Relaxed structures from a DFT study of a free-standing (11-20) film of 12 cation layers cut from wurtzite (P63mc) AlN; bare

They can include metastable forms, forms that only their symmetry keeps from distorting, and reference structures, such as a clean host or a free molecule. Many lattices were held, and may come from another functional. Learned potentials proposed many of the starting structures, and made any amorphous part.

A film (24 Al and 24 N atoms), relaxed in r2SCAN+rVV10:
48
Lattice="4.9695 0 0 0 5.3723 0 0 0 31" pbc="T T F"
N 1.849 1.8 6.979
N 4.334 3.596 6.979
Al 0.082 1.962 7.151
Al 2.567 3.435 7.152
Al 2.464 0.894 8.47
N 4.359 0.909 8.512
N 1.874 4.487 8.512
Al 4.949 4.501 8.47
N 1.889 1.792 10.065
Al 4.959 1.807 10.081
Al 2.474 3.588 10.081
N 4.374 3.602 10.065
Al 2.475 0.905 11.618
N 4.371 0.907 11.623
N 1.887 4.487 11.623
Al 4.959 4.489 11.618
N 1.889 1.8 13.172
Al 4.962 1.803 13.174
Al 2.477 3.591 13.174
N 4.374 3.594 13.172
Al 2.477 0.905 14.724
N 4.374 0.907 14.725
N 1.89 4.487 14.725
Al 4.962 4.488 14.724
N 1.89 1.801 16.276
Al 4.963 1.802 16.276
Al 2.478 3.591 16.276
N 4.375 3.593 16.275
Al 2.479 0.904 17.826
N 4.375 0.907 17.828
N 1.891 4.486 17.828
Al 4.964 4.488 17.826
N 1.89 1.8 19.377
Al 4.962 1.802 19.382
Al 2.478 3.59 19.383
N 4.374 3.592 19.377
Al 2.478 0.9 20.919
N 4.377 0.915 20.935
N 1.893 4.477 20.935
Al 4.963 4.492 20.919
N 1.878 1.8 22.488
Al 4.953 1.814 22.53
Al 2.468 3.579 22.53
N 4.363 3.593 22.489
Al 2.57 0.747 23.848
Al 0.085 4.646 23.849
N 4.337 0.909 24.021
N 1.853 4.485 24.021
